Relaxed structures from a DFT study of an adlayer of NiCp on Al/Ni-terminated NiAl(110)

They can include metastable forms and reference structures, such as a clean host or a free molecule. Learned potentials proposed many of the starting structures, and made any amorphous part.

A slab (Al56C20H20Ni60), relaxed in rev-vdW-DF2 with the first 56 atoms held:
156
Lattice="14.112 0 0 -4.704 11.6418 0 0 0 25" pbc="T T F"
Ni 0 0 6
Ni 7.056 0 6
Al 4.704 0.832 6
Al 11.76 0.832 6
Ni 2.352 1.663 6
Ni 9.408 1.663 6
Al 0 2.495 6
Al 7.056 2.495 6
Ni 4.704 3.326 6
Ni 11.76 3.326 6
Al 2.352 4.158 6
Al 9.408 4.158 6
Ni 0 4.989 6
Ni 7.056 4.989 6
Al -2.352 5.821 6
Al 4.704 5.821 6
Ni 2.352 6.652 6
Ni 9.408 6.652 6
Al 0 7.484 6
Al 7.056 7.484 6
Ni -2.352 8.316 6
Ni 4.704 8.316 6
Al 2.352 9.147 6
Al 9.408 9.147 6
Ni 0 9.979 6
Ni 7.056 9.979 6
Al -2.352 10.81 6
Al 4.704 10.81 6
Ni 3.528 0 8.037
Ni 10.584 0 8.037
Al 1.176 0.832 8.037
Al 8.232 0.832 8.037
Ni 5.88 1.663 8.037
Ni 12.936 1.663 8.037
Al 3.528 2.495 8.037
Al 10.584 2.495 8.037
Ni 1.176 3.326 8.037
Ni 8.232 3.326 8.037
Al -1.176 4.158 8.037
Al 5.88 4.158 8.037
Ni 3.528 4.989 8.037
Ni 10.584 4.989 8.037
Al 1.176 5.821 8.037
Al 8.232 5.821 8.037
Ni -1.176 6.652 8.037
Ni 5.88 6.652 8.037
Al 3.528 7.484 8.037
Al 10.584 7.484 8.037
Ni 1.176 8.316 8.037
Ni 8.232 8.316 8.037
Al -1.176 9.147 8.037
Al 5.88 9.147 8.037
Ni -3.528 9.979 8.037
Ni 3.528 9.979 8.037
Al 1.176 10.81 8.037
Al 8.232 10.81 8.037
Ni 7.028 -0.001 10.049
Ni 14.084 -0.001 10.049
Al 0.005 2.507 10.036
Al 7.06 2.507 10.036
Al 2.348 4.145 10.036
Al 9.404 4.145 10.036
Ni 2.38 6.653 10.049
Ni 9.437 6.653 10.049
Al 0.022 7.499 10.027
Al 7.078 7.5 10.026
Ni -2.366 8.291 10.047
Ni 4.69 8.291 10.047
Al 2.352 9.146 10.038
Al 9.408 9.148 10.038
Ni 0.014 10.003 10.047
Ni 7.07 10.003 10.047
Al -2.373 10.795 10.027
Al 4.682 10.794 10.026
Al 4.7 0.845 10.124
Al 11.757 0.845 10.125
Ni 2.366 1.662 10.06
Ni 9.421 1.661 10.059
Ni 4.704 3.326 10.092
Ni 11.76 3.326 10.092
Ni -0.014 4.991 10.06
Ni 7.043 4.991 10.059
Al -2.348 5.808 10.124
Al 4.707 5.808 10.126
Ni 5.995 1.799 12.018
Ni 13.054 1.803 12.018
Ni 1.176 3.326 11.974
Ni 8.232 3.326 11.972
Ni 3.41 4.849 12.019
Ni 10.469 4.852 12.018
Ni -1.031 6.744 11.987
Ni 6.029 6.747 11.985
Ni 1.223 8.346 11.965
Ni 8.278 8.348 11.965
Ni -3.574 9.947 11.965
Ni 3.482 9.946 11.965
Ni -1.32 11.55 11.986
Ni 5.732 11.547 11.985
Al -1.176 9.147 12.136
Al 5.88 9.147 12.139
Al 1.155 0.824 12.167
Al 8.21 0.824 12.166
Al 1.197 5.828 12.167
Al 8.255 5.828 12.165
Al 3.554 7.441 12.245
Al 10.609 7.443 12.241
Al 1.152 10.85 12.241
Al 8.207 10.852 12.244
Al 3.554 2.407 12.324
Al 10.609 2.409 12.316
Al -1.202 4.245 12.323
Al 5.855 4.243 12.315
Ni 4.734 0.736 13.793
Ni 11.783 0.744 13.786
Ni -2.382 5.914 13.793
Ni 4.684 5.908 13.786
H -3.086 8.37 15.191
H 4.112 8.357 15.248
H 0.718 9.915 15.186
H 7.653 9.934 15.243
C -2.775 7.337 15.329
C 0.414 10.951 15.327
H 7.085 0.395 15.443
H 9.379 6.236 15.445
C 5.695 6.77 15.438
C -1.429 6.866 15.429
C 4.373 7.306 15.361
H 6.619 7.339 15.369
H -0.532 7.476 15.354
H -1.83 10.827 15.353
H 5.147 10.955 15.374
C 7.394 10.985 15.358
C -0.928 11.43 15.429
C 6.073 11.522 15.44
H -0.004 0.347 15.456
C 5.998 0.428 15.472
C 13.023 0.428 15.478
C 3.449 6.22 15.482
C 10.466 6.21 15.473
H 2.364 6.3 15.463
C 3.825 1.2 15.642
C 10.883 1.295 15.614
C 12.276 1.632 15.635
C 4.199 5.016 15.634
C 5.59 5.355 15.61
C -1.467 5.453 15.64
C 5.201 1.594 15.666
H 10.047 1.98 15.73
H 6.428 4.67 15.721
C 11.271 5.05 15.665
H 2.962 1.849 15.782
H 5.583 2.598 15.816
H 12.699 2.624 15.751
H 3.777 4.023 15.751
H 10.897 4.043 15.813
H -0.6 4.811 15.777

A slab (Al56C20H20Ni60), relaxed in rev-vdW-DF2 with the first 56 atoms held:
156
Lattice="14.112 0 0 -4.704 11.6418 0 0 0 25" pbc="T T F"
Ni 0 0 6
Ni 7.056 0 6
Al 4.704 0.832 6
Al 11.76 0.832 6
Ni 2.352 1.663 6
Ni 9.408 1.663 6
Al 0 2.495 6
Al 7.056 2.495 6
Ni 4.704 3.326 6
Ni 11.76 3.326 6
Al 2.352 4.158 6
Al 9.408 4.158 6
Ni 0 4.989 6
Ni 7.056 4.989 6
Al -2.352 5.821 6
Al 4.704 5.821 6
Ni 2.352 6.652 6
Ni 9.408 6.652 6
Al 0 7.484 6
Al 7.056 7.484 6
Ni -2.352 8.316 6
Ni 4.704 8.316 6
Al 2.352 9.147 6
Al 9.408 9.147 6
Ni 0 9.979 6
Ni 7.056 9.979 6
Al -2.352 10.81 6
Al 4.704 10.81 6
Ni 3.528 0 8.037
Ni 10.584 0 8.037
Al 1.176 0.832 8.037
Al 8.232 0.832 8.037
Ni 5.88 1.663 8.037
Ni 12.936 1.663 8.037
Al 3.528 2.495 8.037
Al 10.584 2.495 8.037
Ni 1.176 3.326 8.037
Ni 8.232 3.326 8.037
Al -1.176 4.158 8.037
Al 5.88 4.158 8.037
Ni 3.528 4.989 8.037
Ni 10.584 4.989 8.037
Al 1.176 5.821 8.037
Al 8.232 5.821 8.037
Ni -1.176 6.652 8.037
Ni 5.88 6.652 8.037
Al 3.528 7.484 8.037
Al 10.584 7.484 8.037
Ni 1.176 8.316 8.037
Ni 8.232 8.316 8.037
Al -1.176 9.147 8.037
Al 5.88 9.147 8.037
Ni -3.528 9.979 8.037
Ni 3.528 9.979 8.037
Al 1.176 10.81 8.037
Al 8.232 10.81 8.037
Al 4.686 0.813 10.029
Ni 2.352 1.664 10.037
Al 0.016 2.513 10.031
Al 9.416 4.157 10.017
Al -0.001 7.483 10.014
Al 4.695 10.812 10.019
Ni 14.104 0.005 10.063
Al 11.761 0.844 10.118
Ni 9.408 1.664 10.089
Al 7.053 2.482 10.121
Ni 4.711 3.321 10.063
Ni 11.773 3.327 10.088
Al 2.354 4.16 10.055
Ni -0.015 4.984 10.056
Ni 7.043 4.975 10.058
Al 4.708 5.811 10.059
Al 11.759 5.817 10.076
Ni 2.376 6.656 10.051
Ni 9.42 6.67 10.052
Al 7.056 7.484 10.059
Ni -2.377 8.312 10.05
Ni 4.692 8.299 10.052
Al 2.352 9.151 10.077
Al 9.403 9.157 10.059
Ni 0.014 9.982 10.056
Ni 7.068 9.993 10.058
Al -2.355 10.808 10.054
Ni 2.338 11.64 10.088
Ni 5.733 1.517 11.998
Ni 13.074 1.802 11.998
Ni 1.171 3.35 11.988
Ni 8.374 3.387 11.994
Ni 10.542 4.924 11.978
Ni 3.542 4.985 11.979
Ni 5.867 6.63 11.979
Ni -1.118 6.694 11.963
Ni 1.112 8.27 11.961
Ni 8.244 8.338 11.978
Ni -3.542 9.983 11.978
Ni 3.571 10.043 11.98
Ni -1.174 11.616 11.987
Ni 5.744 11.586 11.996
Al 1.207 0.831 12.179
Al 3.495 2.495 12.183
Al 5.901 4.112 12.231
Al 1.195 5.81 12.151
Al 8.228 5.849 12.152
Al 3.524 7.499 12.247
Al 10.587 7.47 12.248
Al 5.883 9.12 12.153
Al -1.198 9.156 12.152
Al 8.209 10.855 12.231
Al 8.162 0.898 12.311
Al 10.655 2.426 12.322
Al -1.196 4.245 12.37
Al 1.195 10.72 12.371
Ni 11.848 0.767 13.793
Ni 6.971 2.553 13.778
Ni 11.682 5.945 13.846
Ni 2.422 9.019 13.845
H 3.631 6.651 15.076
H 10.419 8.282 15.085
H 0.189 0.164 15.231
H 7.651 9.926 15.222
H 4.573 3.168 15.299
H 6.546 5.019 15.251
H 0.967 7.001 15.28
C 10.945 7.349 15.278
C 3.125 7.594 15.273
H -1.023 7.99 15.296
C 7.503 10.997 15.348
C 13.237 0.349 15.358
C 5.638 2.966 15.39
C 6.682 3.944 15.359
C -1.753 7.195 15.412
C 1.714 7.778 15.404
C 7.928 3.261 15.512
H 8.91 3.723 15.513
H 9.275 5.869 15.468
C 10.343 6.072 15.497
C 3.754 8.857 15.498
H 4.826 9.038 15.472
C 10.958 0.017 15.553
H 5.703 0.737 15.614
C 12.625 1.62 15.569
C 6.237 1.683 15.562
C 7.654 1.866 15.644
H -0.965 2.573 15.618
H 5.28 11.18 15.59
C 11.215 1.414 15.697
C -1.481 5.828 15.727
C 1.47 9.149 15.723
H 8.398 1.092 15.798
C 11.382 5.135 15.777
C 2.734 9.815 15.78
H 10.467 2.173 15.9
H -0.504 5.39 15.92
H 0.502 9.606 15.915
H 11.253 4.085 16.019
H 2.885 10.86 16.029

A slab (Al56C20H20Ni60), relaxed in rev-vdW-DF2 with the first 56 atoms held:
156
Lattice="14.112 0 0 -4.704 11.6418 0 0 0 25" pbc="T T F"
Ni 0 0 6
Ni 7.056 0 6
Al 4.704 0.832 6
Al 11.76 0.832 6
Ni 2.352 1.663 6
Ni 9.408 1.663 6
Al 0 2.495 6
Al 7.056 2.495 6
Ni 4.704 3.326 6
Ni 11.76 3.326 6
Al 2.352 4.158 6
Al 9.408 4.158 6
Ni 0 4.989 6
Ni 7.056 4.989 6
Al -2.352 5.821 6
Al 4.704 5.821 6
Ni 2.352 6.652 6
Ni 9.408 6.652 6
Al 0 7.484 6
Al 7.056 7.484 6
Ni -2.352 8.316 6
Ni 4.704 8.316 6
Al 2.352 9.147 6
Al 9.408 9.147 6
Ni 0 9.979 6
Ni 7.056 9.979 6
Al -2.352 10.81 6
Al 4.704 10.81 6
Ni 3.528 0 8.037
Ni 10.584 0 8.037
Al 1.176 0.832 8.037
Al 8.232 0.832 8.037
Ni 5.88 1.663 8.037
Ni 12.936 1.663 8.037
Al 3.528 2.495 8.037
Al 10.584 2.495 8.037
Ni 1.176 3.326 8.037
Ni 8.232 3.326 8.037
Al -1.176 4.158 8.037
Al 5.88 4.158 8.037
Ni 3.528 4.989 8.037
Ni 10.584 4.989 8.037
Al 1.176 5.821 8.037
Al 8.232 5.821 8.037
Ni -1.176 6.652 8.037
Ni 5.88 6.652 8.037
Al 3.528 7.484 8.037
Al 10.584 7.484 8.037
Ni 1.176 8.316 8.037
Ni 8.232 8.316 8.037
Al -1.176 9.147 8.037
Al 5.88 9.147 8.037
Ni -3.528 9.979 8.037
Ni 3.528 9.979 8.037
Al 1.176 10.81 8.037
Al 8.232 10.81 8.037
Al 4.729 0.847 10.024
Al 11.784 0.847 10.024
Ni 2.339 1.635 10.044
Ni 9.395 1.637 10.047
Al 0.001 2.493 10.037
Al 7.057 2.494 10.039
Ni 11.774 3.349 10.045
Ni 4.72 3.35 10.047
Al 2.329 4.139 10.024
Al 9.384 4.139 10.024
Ni -0.029 4.986 10.05
Al 0.004 7.495 10.039
Al 7.059 7.495 10.04
Al 2.349 9.134 10.039
Al 9.406 9.134 10.04
Ni 0.031 -0.001 10.051
Ni 7.086 0 10.051
Ni 7.027 4.987 10.051
Al -2.356 5.832 10.124
Al 4.702 5.834 10.123
Ni 9.42 6.649 10.059
Ni 2.366 6.65 10.058
Ni -2.351 8.313 10.095
Ni 4.704 8.314 10.093
Ni -0.011 9.979 10.058
Ni 7.044 9.979 10.058
Al -2.346 10.794 10.123
Al 4.708 10.796 10.124
Ni 3.678 0.09 11.979
Ni 10.735 0.093 11.978
Ni 5.929 1.694 11.966
Ni 12.985 1.693 11.964
Ni 1.132 3.29 11.964
Ni 8.185 3.291 11.966
Ni 3.383 4.891 11.977
Ni 10.431 4.891 11.979
Ni -1.063 6.784 12.022
Ni 5.992 6.782 12.025
Ni 1.177 8.313 11.975
Ni 8.234 8.313 11.976
Ni -3.635 9.844 12.024
Ni 3.415 9.843 12.022
Al 3.528 2.49 12.133
Al 10.586 2.494 12.137
Al 1.204 0.786 12.245
Al 8.26 0.786 12.249
Al -1.199 4.196 12.242
Al 1.156 5.812 12.162
Al 8.21 5.811 12.171
Al 1.198 10.815 12.169
Al 8.255 10.813 12.164
Al 5.854 4.199 12.25
Al 3.553 7.397 12.318
Al 10.609 7.394 12.318
Al -1.197 9.23 12.322
Al 5.858 9.228 12.313
Ni 4.704 5.722 13.795
Ni 11.766 5.709 13.786
Ni -2.351 10.911 13.795
Ni 4.705 10.9 13.788
H 5.319 3.262 15.22
H 0.389 0.797 15.295
H 2.94 1.702 15.262
H 9.071 1.742 15.259
H 11.464 3.235 15.273
H 2.765 4.185 15.264
C 5.011 4.298 15.347
H -0.24 4.465 15.343
C 10.511 0.022 15.431
C 1.285 0.186 15.386
H 11.482 0.504 15.355
C 2.633 0.666 15.379
C 9.241 0.672 15.37
C 11.629 4.304 15.381
C 3.666 4.782 15.384
C -1.209 4.955 15.412
H 9.548 5.124 15.533
C 10.62 5.301 15.523
C 5.884 5.417 15.532
C 3.523 11.313 15.497
H 2.45 11.491 15.491
H 6.971 5.381 15.555
C 3.707 6.194 15.597
C -1.435 6.356 15.571
C 11.264 6.571 15.645
H -0.657 7.113 15.622
H 9.866 9.754 15.612
C 4.164 10.047 15.637
C 5.579 10.263 15.6
C -3.38 10.411 15.567
C -1.203 11.192 15.557
H -0.117 11.227 15.595
C 5.082 6.584 15.687
H 2.841 6.845 15.693
H 6.357 9.51 15.7
C -2.01 10.019 15.679
H 10.761 7.521 15.793
H 3.658 9.094 15.755
H 5.456 7.587 15.857
H -1.639 9.016 15.856

A slab (Al56C25H25Ni61), relaxed in rev-vdW-DF2 with the first 56 atoms held:
167
Lattice="14.112 0 0 -4.704 11.6418 0 0 0 25" pbc="T T F"
Ni 0 0 6
Ni 7.056 0 6
Al 4.704 0.832 6
Al 11.76 0.832 6
Ni 2.352 1.663 6
Ni 9.408 1.663 6
Al 0 2.495 6
Al 7.056 2.495 6
Ni 4.704 3.326 6
Ni 11.76 3.326 6
Al 2.352 4.158 6
Al 9.408 4.158 6
Ni 0 4.989 6
Ni 7.056 4.989 6
Al -2.352 5.821 6
Al 4.704 5.821 6
Ni 2.352 6.652 6
Ni 9.408 6.652 6
Al 0 7.484 6
Al 7.056 7.484 6
Ni -2.352 8.316 6
Ni 4.704 8.316 6
Al 2.352 9.147 6
Al 9.408 9.147 6
Ni 0 9.979 6
Ni 7.056 9.979 6
Al -2.352 10.81 6
Al 4.704 10.81 6
Ni 3.528 0 8.037
Ni 10.584 0 8.037
Al 1.176 0.832 8.037
Al 8.232 0.832 8.037
Ni 5.88 1.663 8.037
Ni 12.936 1.663 8.037
Al 3.528 2.495 8.037
Al 10.584 2.495 8.037
Ni 1.176 3.326 8.037
Ni 8.232 3.326 8.037
Al -1.176 4.158 8.037
Al 5.88 4.158 8.037
Ni 3.528 4.989 8.037
Ni 10.584 4.989 8.037
Al 1.176 5.821 8.037
Al 8.232 5.821 8.037
Ni -1.176 6.652 8.037
Ni 5.88 6.652 8.037
Al 3.528 7.484 8.037
Al 10.584 7.484 8.037
Ni 1.176 8.316 8.037
Ni 8.232 8.316 8.037
Al -1.176 9.147 8.037
Al 5.88 9.147 8.037
Ni -3.528 9.979 8.037
Ni 3.528 9.979 8.037
Al 1.176 10.81 8.037
Al 8.232 10.81 8.037
Al 11.741 0.818 9.999
Al 7.073 2.505 9.999
Al 2.369 4.171 10.035
Ni 7.072 5.008 10.043
Al 4.702 5.825 10.045
Al 11.76 5.809 10.013
Ni -2.342 8.326 10.049
Al 2.346 9.158 10.02
Al 9.408 9.151 10.048
Ni 0.011 0.016 10.056
Ni 7.053 0.009 10.081
Al 4.691 0.822 10.095
Ni 2.355 1.67 10.091
Ni 9.407 1.664 10.09
Al 0.006 2.505 10.124
Ni 4.694 3.311 10.06
Ni 11.755 3.317 10.082
Al 9.412 4.151 10.073
Ni 0.015 4.988 10.081
Ni 9.39 6.644 10.059
Ni 2.335 6.652 10.061
Al -0.004 7.484 10.092
Al 7.054 7.484 10.051
Ni 4.717 8.327 10.052
Ni -0.013 9.986 10.095
Ni 7.036 9.96 10.05
Al -2.355 10.816 10.064
Al 4.692 10.815 10.072
Ni 6.008 1.72 11.926
Ni 10.613 0.053 11.979
Ni 12.739 1.585 11.958
Ni 8.184 3.27 11.98
Ni 1.345 3.45 12.013
Ni 3.533 5.001 11.982
Ni 10.652 5.005 11.969
Ni -1.262 6.562 11.971
Ni 5.883 6.665 11.967
Ni 8.219 8.301 11.965
Ni 1.243 8.404 11.974
Ni -3.537 9.984 11.981
Ni 3.442 9.967 11.978
Ni -1.265 11.592 12.047
Al 5.878 4.194 12.119
Al 10.575 7.502 12.138
Al 8.232 10.779 12.137
Al 1.13 0.881 12.24
Al 8.232 5.799 12.235
Al 3.543 7.482 12.151
Al 5.863 9.162 12.232
Al 8.285 0.763 12.347
Al 3.585 2.456 12.296
Al -1.118 4.097 12.26
Al 1.155 5.897 12.327
Al -1.179 9.094 12.273
Al 1.12 10.896 12.305
Al 10.506 2.569 12.376
Ni -0.038 2.431 13.727
Ni -0.048 7.495 13.824
Ni 4.843 1.003 13.872
Ni 9.304 4.327 13.879
Ni 4.795 10.641 13.873
H 6.013 3.48 14.781
H 9.093 7.061 14.863
H 6.505 8.469 14.907
H 1.786 9.287 14.958
H 7.433 1.204 15.081
C 5.621 2.528 15.127
H -0.846 9.945 15.094
H 11.786 1.61 15.224
C 9.167 6.019 15.173
C 0.973 8.623 15.237
C 5.86 9.303 15.178
H 9.259 11.609 15.23
C -0.155 1.05 15.33
C 6.375 1.329 15.298
C 12.821 1.912 15.344
H 11.376 5.683 15.254
C -0.419 8.964 15.286
H 7.289 11.018 15.28
H 2.02 1.483 15.435
C 10.375 5.292 15.407
H 7.017 5.42 15.38
H 3.852 8.332 15.394
C 6.277 10.652 15.397
C 1.011 1.859 15.459
C 4.275 2.27 15.515
H 3.478 3.009 15.525
C -0.821 3.254 15.494
H -1.448 4.134 15.546
C 8.069 5.149 15.451
C 4.461 9.23 15.455
C 0.607 3.222 15.564
C 1.101 7.241 15.577
H 1.264 4.082 15.666
H 2.03 6.68 15.65
C -1.143 7.791 15.653
C 5.493 0.332 15.805
C -0.208 6.732 15.834
H -2.22 7.736 15.791
C 5.142 11.408 15.818
C 4.198 0.905 15.932
C 8.598 3.895 15.874
C 10.02 3.983 15.855
C 4.021 10.524 15.859
H 9.837 0.817 16.099
H 1.044 10.963 16.097
H 8.019 3.039 16.204
H 10.704 3.209 16.186
H -0.438 5.726 16.168
H 3.026 10.785 16.197
H 3.333 0.391 16.344

A slab (Al56C25H25Ni61), relaxed in rev-vdW-DF2 with the first 56 atoms held:
167
Lattice="14.112 0 0 -4.704 11.6418 0 0 0 25" pbc="T T F"
Ni 0 0 6
Ni 7.056 0 6
Al 4.704 0.832 6
Al 11.76 0.832 6
Ni 2.352 1.663 6
Ni 9.408 1.663 6
Al 0 2.495 6
Al 7.056 2.495 6
Ni 4.704 3.326 6
Ni 11.76 3.326 6
Al 2.352 4.158 6
Al 9.408 4.158 6
Ni 0 4.989 6
Ni 7.056 4.989 6
Al -2.352 5.821 6
Al 4.704 5.821 6
Ni 2.352 6.652 6
Ni 9.408 6.652 6
Al 0 7.484 6
Al 7.056 7.484 6
Ni -2.352 8.316 6
Ni 4.704 8.316 6
Al 2.352 9.147 6
Al 9.408 9.147 6
Ni 0 9.979 6
Ni 7.056 9.979 6
Al -2.352 10.81 6
Al 4.704 10.81 6
Ni 3.528 0 8.037
Ni 10.584 0 8.037
Al 1.176 0.832 8.037
Al 8.232 0.832 8.037
Ni 5.88 1.663 8.037
Ni 12.936 1.663 8.037
Al 3.528 2.495 8.037
Al 10.584 2.495 8.037
Ni 1.176 3.326 8.037
Ni 8.232 3.326 8.037
Al -1.176 4.158 8.037
Al 5.88 4.158 8.037
Ni 3.528 4.989 8.037
Ni 10.584 4.989 8.037
Al 1.176 5.821 8.037
Al 8.232 5.821 8.037
Ni -1.176 6.652 8.037
Ni 5.88 6.652 8.037
Al 3.528 7.484 8.037
Al 10.584 7.484 8.037
Ni 1.176 8.316 8.037
Ni 8.232 8.316 8.037
Al -1.176 9.147 8.037
Al 5.88 9.147 8.037
Ni -3.528 9.979 8.037
Ni 3.528 9.979 8.037
Al 1.176 10.81 8.037
Al 8.232 10.81 8.037
Al -0.005 2.507 10.01
Al 7.054 2.496 10.045
Ni 4.684 3.314 10.043
Al 9.39 4.148 10.039
Al 4.684 5.814 9.999
Al 0.017 7.5 9.999
Ni 0.015 10.003 10.05
Al -2.356 10.812 10.049
Al 4.704 10.801 10.018
Ni 9.392 11.633 10.049
Al 4.702 0.838 10.051
Al 11.76 0.835 10.093
Ni 2.366 1.678 10.058
Ni 9.419 1.667 10.059
Ni 11.744 3.333 10.083
Al 2.345 4.17 10.074
Ni 0 5.001 10.082
Ni 7.063 5.009 10.061
Al 11.752 5.814 10.122
Ni 9.4 6.647 10.093
Ni 2.349 6.657 10.089
Al 7.065 7.497 10.094
Ni -2.366 8.304 10.055
Ni 4.702 8.31 10.082
Al 2.36 9.148 10.07
Al 9.405 9.143 10.067
Ni 7.065 9.975 10.096
Ni 2.334 11.637 10.052
Ni 5.748 6.607 11.924
Ni 3.533 0.026 11.965
Ni 5.869 1.663 11.967
Ni 13.017 1.762 11.973
Ni 1.094 3.315 11.959
Ni 8.22 3.323 11.983
Ni 10.415 4.879 12.017
Ni 3.57 5.058 11.98
Ni -0.988 6.736 11.96
Ni 1.142 8.274 11.978
Ni -3.528 9.979 11.981
Ni 3.604 9.996 11.979
Ni 5.801 11.556 11.97
Al 1.179 0.82 12.136
Al 8.209 0.842 12.149
Al 5.875 4.132 12.122
Ni 8.305 8.365 12.053
Al -1.181 9.187 12.132
Al 3.519 2.529 12.245
Al 10.626 7.441 12.225
Al 1.183 10.809 12.224
Al 10.596 2.427 12.314
Al -1.242 4.231 12.28
Al 8.164 5.865 12.304
Al 3.466 7.563 12.345
Al 5.927 9.07 12.311
Al 8.227 10.868 12.279
Al 1.241 5.76 12.373
Ni -2.318 5.907 13.744
Ni 11.783 0.829 13.814
Ni 2.416 4.016 13.864
Ni 6.885 7.312 13.889
Ni 2.237 9.345 13.874
H 5.657 4.855 14.791
H 2.435 1.31 14.916
H 0.546 11.555 14.866
H 4.263 7.152 15.045
H 5.243 10.688 14.971
C 6.057 5.804 15.139
H -2.35 8.475 15.082
C 2.402 2.361 15.201
H 0.212 2.821 15.158
H 9.588 6.945 15.156
H -0.291 9.027 15.242
H 7.881 10.076 15.186
C 1.172 10.712 15.154
C 6.04 11.373 15.244
C 10.593 6.586 15.321
C 5.315 7.015 15.282
C -2.35 7.4 15.255
C 7.436 11.057 15.335
H 7.896 0.008 15.401
C 1.225 3.157 15.358
C -1.218 6.555 15.441
H -0.18 6.866 15.406
C 0.727 9.373 15.373
C 10.588 1.124 15.526
H 4.572 2.853 15.495
C 3.533 3.178 15.509
C 2.567 10.762 15.455
H 9.649 1.674 15.555
C -1.689 5.224 15.647
C 10.996 5.239 15.569
H 8.183 5.302 15.602
C 7.395 6.048 15.561
C 12.839 0.614 15.667
H 10.339 4.378 15.671
H -0.2 0.697 15.822
C 11.884 1.665 15.786
C 1.632 4.459 15.786
C 6.198 8.005 15.804
C 1.841 8.6 15.82
H -1.062 4.367 15.857
C 3.054 4.471 15.873
C 2.976 9.464 15.875
C 7.48 7.414 15.971
H 12.09 2.69 16.067
H 0.979 5.281 16.052
H 1.831 7.551 16.107
H 5.948 9.022 16.08
H 3.664 5.304 16.205
H 3.96 9.188 16.235
H 8.344 7.912 16.404

A slab (Al56C25H25Ni61), relaxed in rev-vdW-DF2 with the first 56 atoms held:
167
Lattice="14.112 0 0 -4.704 11.6418 0 0 0 25" pbc="T T F"
Ni 0 0 6
Ni 7.056 0 6
Al 4.704 0.832 6
Al 11.76 0.832 6
Ni 2.352 1.663 6
Ni 9.408 1.663 6
Al 0 2.495 6
Al 7.056 2.495 6
Ni 4.704 3.326 6
Ni 11.76 3.326 6
Al 2.352 4.158 6
Al 9.408 4.158 6
Ni 0 4.989 6
Ni 7.056 4.989 6
Al -2.352 5.821 6
Al 4.704 5.821 6
Ni 2.352 6.652 6
Ni 9.408 6.652 6
Al 0 7.484 6
Al 7.056 7.484 6
Ni -2.352 8.316 6
Ni 4.704 8.316 6
Al 2.352 9.147 6
Al 9.408 9.147 6
Ni 0 9.979 6
Ni 7.056 9.979 6
Al -2.352 10.81 6
Al 4.704 10.81 6
Ni 3.528 0 8.037
Ni 10.584 0 8.037
Al 1.176 0.832 8.037
Al 8.232 0.832 8.037
Ni 5.88 1.663 8.037
Ni 12.936 1.663 8.037
Al 3.528 2.495 8.037
Al 10.584 2.495 8.037
Ni 1.176 3.326 8.037
Ni 8.232 3.326 8.037
Al -1.176 4.158 8.037
Al 5.88 4.158 8.037
Ni 3.528 4.989 8.037
Ni 10.584 4.989 8.037
Al 1.176 5.821 8.037
Al 8.232 5.821 8.037
Ni -1.176 6.652 8.037
Ni 5.88 6.652 8.037
Al 3.528 7.484 8.037
Al 10.584 7.484 8.037
Ni 1.176 8.316 8.037
Ni 8.232 8.316 8.037
Al -1.176 9.147 8.037
Al 5.88 9.147 8.037
Ni -3.528 9.979 8.037
Ni 3.528 9.979 8.037
Al 1.176 10.81 8.037
Al 8.232 10.81 8.037
Al 0.007 2.511 10.012
Al 7.06 2.487 10.045
Ni 4.689 3.299 10.043
Al 9.394 4.149 10.037
Al 4.681 5.803 9.994
Al 0.013 7.491 10.011
Al -2.348 10.805 10.047
Al 4.715 10.801 10.02
Ni 9.403 11.64 10.047
Al 4.709 0.824 10.051
Al 11.766 0.836 10.092
Ni 2.373 1.668 10.058
Ni 9.428 1.667 10.063
Ni 11.745 3.331 10.082
Al 2.347 4.16 10.071
Ni 0.002 5 10.087
Ni 7.064 5.001 10.055
Al 11.751 5.815 10.116
Ni 2.352 6.649 10.09
Ni 9.41 6.654 10.089
Al 7.065 7.493 10.101
Ni -2.364 8.299 10.062
Ni 4.704 8.304 10.078
Al 2.364 9.138 10.077
Al 9.419 9.149 10.054
Ni 0.022 9.989 10.052
Ni 7.071 9.975 10.09
Ni 2.342 11.626 10.053
Ni 5.723 6.574 11.924
Ni 3.545 0.001 11.966
Ni 5.881 1.637 11.966
Ni 13.031 1.765 11.966
Ni 1.116 3.315 11.981
Ni 8.233 3.313 11.978
Ni 10.435 4.881 12.011
Ni 3.569 5.032 11.98
Ni -1.017 6.715 11.972
Ni 1.14 8.251 11.983
Ni 8.35 8.389 12.029
Ni -3.513 9.977 11.98
Ni 3.624 9.993 11.972
Ni 5.82 11.56 11.979
Al 1.191 0.817 12.142
Al 5.885 4.113 12.115
Al 8.223 0.833 12.154
Al 3.533 2.5 12.223
Al 8.183 5.862 12.249
Al -1.175 9.17 12.151
Al 1.201 10.781 12.243
Al 10.612 2.42 12.34
Al -1.237 4.221 12.258
Al 10.631 7.438 12.296
Al 5.939 9.056 12.287
Al 8.241 10.87 12.252
Al 1.254 5.742 12.357
Al 3.478 7.545 12.361
Ni 11.848 0.818 13.823
Ni -2.339 5.873 13.788
Ni 6.954 7.33 13.802
Ni 2.501 3.947 13.893
Ni 2.302 9.278 13.864
H 2.881 1.207 14.84
H 5.949 4.807 14.803
H 7.983 9.948 14.93
H 0.132 6.559 15.014
H 5.361 10.648 14.998
H 0.602 11.4 14.992
H -0.658 3.981 15.07
C 6.358 5.763 15.113
C 2.788 2.244 15.162
H 4.919 2.926 15.228
H 8.552 5.34 15.172
C -0.868 6.206 15.246
C 1.266 10.57 15.227
C 7.587 10.925 15.191
C -1.291 4.838 15.265
C 7.742 6.052 15.305
H 4.532 7.049 15.306
H -0.133 8.828 15.324
C 6.2 11.289 15.251
H 0.583 2.481 15.431
C 3.866 3.156 15.374
C 5.609 6.941 15.399
C 0.875 9.211 15.427
H 3.267 11.565 15.396
C 1.573 2.918 15.49
C 2.672 10.658 15.461
C 13.059 0.424 15.565
H 0.031 0.451 15.63
C 11.428 4.813 15.591
C -1.999 7.018 15.558
H -2.027 8.102 15.635
C 10.826 1.013 15.664
H 10.801 3.929 15.676
C 7.844 7.419 15.722
H 9.912 1.58 15.829
C 3.316 4.384 15.845
C 11.004 6.155 15.784
C 6.526 7.955 15.799
C 2.033 8.461 15.796
C 3.143 9.361 15.819
C 12.16 1.488 15.859
C 1.901 4.238 15.925
H 2.062 7.403 16.047
H 8.752 7.965 15.964
H 3.882 5.257 16.149
H 10.023 6.467 16.108
H 6.277 8.952 16.142
H 4.157 9.111 16.109
H 12.437 2.47 16.227
H 1.203 4.977 16.305
